Relaxed crystal structures

ZnFeTi(PO4)3 (R3c), relaxed in r2SCAN+U:
{"group": "R3c", "cell": {"a": 8.553, "c": 20.529}, "sites": [["Zn", "6a", 0, 0, -0.0002], ["Fe", "6a", 0, 0, 0.1417], ["Ti", "6a", 0, 0, 0.3533], ["P", "18b", 0.0386, 0.3708, 0.4131], ["O", "18b", 0.0029, 0.1912, 0.8076], ["O", "18b", 0.0179, 0.1811, 0.4222], ["O", "18b", 0.1437, 0.4635, 0.3527], ["O", "18b", 0.1664, 0.4828, 0.7396]]}

Zn2FeTi2AsP6O24 (R3), relaxed in r2SCAN+U:
{"group": "R3", "cell": {"a": 8.577, "c": 20.785}, "sites": [["Zn", "3a", 0, 0, 0], ["Zn", "3a", 0, 0, 0.4981], ["Fe", "3a", 0, 0, 0.6396], ["Ti", "3a", 0, 0, 0.3538], ["Ti", "3a", 0, 0, 0.8497], ["As", "3a", 0, 0, 0.1446], ["P", "9b", 0.04, 0.6703, 0.9135], ["P", "9b", 0.0517, 0.3745, 0.4085], ["O", "9b", 0.0056, 0.1926, 0.8049], ["O", "9b", 0.0151, 0.1792, 0.4214], ["O", "9b", 0.0202, 0.8385, 0.9186], ["O", "9b", 0.1482, 0.6788, 0.8534], ["O", "9b", 0.1493, 0.6734, 0.9727], ["O", "9b", 0.1598, 0.4553, 0.7254], ["O", "9b", 0.1642, 0.6846, 0.2382], ["O", "9b", 0.1851, 0.456, 0.3544]]}

Zn2FeAlTi2(PO4)6 (R3), relaxed in r2SCAN+U:
{"group": "R3", "cell": {"a": 8.494, "c": 20.437}, "sites": [["Zn", "3a", 0, 0, 0], ["Zn", "3a", 0, 0, 0.4992], ["Fe", "3a", 0, 0, 0.6413], ["Al", "3a", 0, 0, 0.1407], ["Ti", "3a", 0, 0, 0.3537], ["Ti", "3a", 0, 0, 0.8541], ["P", "9b", 0.0005, 0.7104, 0.2451], ["P", "9b", 0.004, 0.2994, 0.7472], ["O", "9b", 0.003, 0.2015, 0.6856], ["O", "9b", 0.0049, 0.1924, 0.8079], ["O", "9b", 0.0075, 0.8134, 0.3083], ["O", "9b", 0.0182, 0.1826, 0.4219], ["O", "9b", 0.0219, 0.8365, 0.9215], ["O", "9b", 0.154, 0.6786, 0.8528], ["O", "9b", 0.1687, 0.689, 0.238], ["O", "9b", 0.17, 0.4917, 0.7439]]}

YZn2FeTi2(PO4)6 (R3), relaxed in r2SCAN+U:
{"group": "R3", "cell": {"a": 8.663, "c": 20.727}, "sites": [["Y", "3a", 0, 0, 0], ["Zn", "3a", 0, 0, 0.1448], ["Zn", "3a", 0, 0, 0.6404], ["Fe", "3a", 0, 0, 0.4978], ["Ti", "3a", 0, 0, 0.2895], ["Ti", "3a", 0, 0, 0.7899], ["P", "9b", 0.0027, 0.6952, 0.8934], ["P", "9b", 0.0124, 0.2968, 0.3961], ["O", "9b", 0.0024, 0.191, 0.3338], ["O", "9b", 0.0023, 0.8131, 0.8365], ["O", "9b", 0.0093, 0.7837, 0.9562], ["O", "9b", 0.0271, 0.2029, 0.0749], ["O", "9b", 0.0464, 0.2103, 0.4527], ["O", "9b", 0.16, 0.6668, 0.2308], ["O", "9b", 0.1725, 0.4887, 0.3859], ["O", "9b", 0.173, 0.6815, 0.8843]]}

Zn2FeGaTi2(PO4)6 (R3), relaxed in r2SCAN+U:
{"group": "R3", "cell": {"a": 8.528, "c": 20.491}, "sites": [["Zn", "3a", 0, 0, 0], ["Zn", "3a", 0, 0, 0.4998], ["Fe", "3a", 0, 0, 0.142], ["Ga", "3a", 0, 0, 0.6414], ["Ti", "3a", 0, 0, 0.354], ["Ti", "3a", 0, 0, 0.8538], ["P", "9b", 0.0011, 0.2969, 0.2471], ["P", "9b", 0.0404, 0.6668, 0.4127], ["O", "9b", 0.0036, 0.1919, 0.3081], ["O", "9b", 0.005, 0.8129, 0.8079], ["O", "9b", 0.0177, 0.1815, 0.9224], ["O", "9b", 0.02, 0.8368, 0.4221], ["O", "9b", 0.1381, 0.4653, 0.8528], ["O", "9b", 0.1458, 0.6784, 0.3525], ["O", "9b", 0.1673, 0.6852, 0.7395], ["O", "9b", 0.1683, 0.487, 0.2416]]}

Zn2FeInTi2(PO4)6 (R3), relaxed in r2SCAN+U:
{"group": "R3", "cell": {"a": 8.615, "c": 20.62}, "sites": [["Zn", "3a", 0, 0, 0], ["Zn", "3a", 0, 0, 0.4971], ["Fe", "3a", 0, 0, 0.1423], ["In", "3a", 0, 0, 0.6409], ["Ti", "3a", 0, 0, 0.3519], ["Ti", "3a", 0, 0, 0.8515], ["P", "9b", 0.0325, 0.6682, 0.4131], ["P", "9b", 0.0433, 0.3697, 0.9119], ["O", "9b", 0.0004, 0.8119, 0.805], ["O", "9b", 0.0165, 0.1788, 0.9215], ["O", "9b", 0.017, 0.8388, 0.4222], ["O", "9b", 0.1244, 0.6756, 0.3504], ["O", "9b", 0.1433, 0.4762, 0.9736], ["O", "9b", 0.1554, 0.459, 0.8532], ["O", "9b", 0.1623, 0.6724, 0.7417], ["O", "9b", 0.1625, 0.4737, 0.2354]]}

Zn2FeTi2Sb(PO4)6 (P1), relaxed in r2SCAN+U:
{"group": "P1", "cell": {"a": 8.484, "b": 8.499, "c": 8.476, "alpha": 118.72, "beta": 61.32, "gamma": 118.78}, "sites": [["Zn", "1a", 0.9879, 0.01, 0.9959], ["Zn", "1a", 0.5029, 0.4988, 0.5025], ["Sb", "1a", 0.1406, 0.8603, 0.1392], ["Fe", "1a", 0.6462, 0.3604, 0.6433], ["Ti", "1a", 0.3529, 0.6446, 0.3543], ["Ti", "1a", 0.8489, 0.1457, 0.8515], ["P", "1a", 0.7414, 0.5504, 0.0465], ["P", "1a", 0.4515, 0.95, 0.7414], ["P", "1a", 0.0451, 0.2573, 0.4473], ["P", "1a", 0.2474, 0.4573, 0.9522], ["P", "1a", 0.9535, 0.7528, 0.5427], ["P", "1a", 0.5406, 0.0487, 0.2511], ["O", "1a", 1.0036, 0.1913, 0.6037], ["O", "1a", 0.8071, 0.3946, 1.0064], ["O", "1a", 0.6047, -0.0166, 0.8087], ["O", "1a", 0.4842, 0.8848, 0.3183], ["O", "1a", 0.3155, 0.51, 0.1146], ["O", "1a", 0.1136, 0.682, 0.4898], ["O", "1a", 0.5857, 0.5708, 0.2454], ["O", "1a", 0.4295, 0.7515, 0.5851], ["O", "1a", 0.2444, 0.4125, 0.4277], ["O", "1a", 0.0866, 0.2654, 0.9445], ["O", "1a", 0.946, 0.9119, 0.7357], ["O", "1a", 0.7332, 0.0555, 0.0915], ["O", "1a", 0.6858, 0.5333, 0.8956], ["O", "1a", 0.4773, 0.1042, 0.6861], ["O", "1a", 0.8947, 0.3117, 0.4623], ["O", "1a", 0.1641, 0.6111, 1.0064], ["O", "1a", 1.0106, 0.8392, 0.3898], ["O", "1a", 0.3892, -0.0015, 0.1659], ["O", "1a", 0.0727, 0.0928, 0.2438], ["O", "1a", 0.906, 0.7531, 0.0734], ["O", "1a", 0.2482, 0.9249, 0.9045], ["O", "1a", 0.543, 0.2389, 0.4051], ["O", "1a", 0.4012, 0.4557, 0.7618], ["O", "1a", 0.7625, 0.6006, 0.5425]]}

BiZn2FeTi2(PO4)6 (R3), relaxed in r2SCAN+U:
{"group": "R3", "cell": {"a": 8.73, "c": 20.162}, "sites": [["Bi", "3a", 0, 0, 0], ["Zn", "3a", 0, 0, 0.1544], ["Zn", "3a", 0, 0, 0.6575], ["Fe", "3a", 0, 0, 0.5109], ["Ti", "3a", 0, 0, 0.3035], ["Ti", "3a", 0, 0, 0.8106], ["P", "9b", 0.0008, 0.6825, 0.9131], ["P", "9b", 0.0095, 0.3013, 0.4103], ["O", "9b", 0.0069, 0.7485, 0.9824], ["O", "9b", 0.0105, 0.1975, 0.3475], ["O", "9b", 0.0165, 0.1913, 0.0839], ["O", "9b", 0.0251, 0.2089, 0.4704], ["O", "9b", 0.1515, 0.6733, 0.5274], ["O", "9b", 0.1709, 0.6785, 0.246], ["O", "9b", 0.1723, 0.1611, 0.2307], ["O", "9b", 0.1731, 0.4906, 0.4047]]}

MgZnFe2Ti2(PO4)6 (R3), relaxed in r2SCAN+U:
{"group": "R3", "cell": {"a": 8.553, "c": 20.51}, "sites": [["Mg", "3a", 0, 0, 0], ["Zn", "3a", 0, 0, 0.5002], ["Fe", "3a", 0, 0, 0.142], ["Fe", "3a", 0, 0, 0.6421], ["Ti", "3a", 0, 0, 0.3537], ["Ti", "3a", 0, 0, 0.8537], ["P", "9b", 0.0384, 0.3707, 0.4136], ["P", "9b", 0.0386, 0.6682, 0.9134], ["O", "9b", 0.0029, 0.1914, 0.8082], ["O", "9b", 0.0032, 0.8121, 0.3079], ["O", "9b", 0.0172, 0.1808, 0.4228], ["O", "9b", 0.0181, 0.8369, 0.9231], ["O", "9b", 0.1438, 0.6806, 0.8529], ["O", "9b", 0.1449, 0.4633, 0.3534], ["O", "9b", 0.166, 0.6831, 0.2399], ["O", "9b", 0.1666, 0.4822, 0.7394]]}
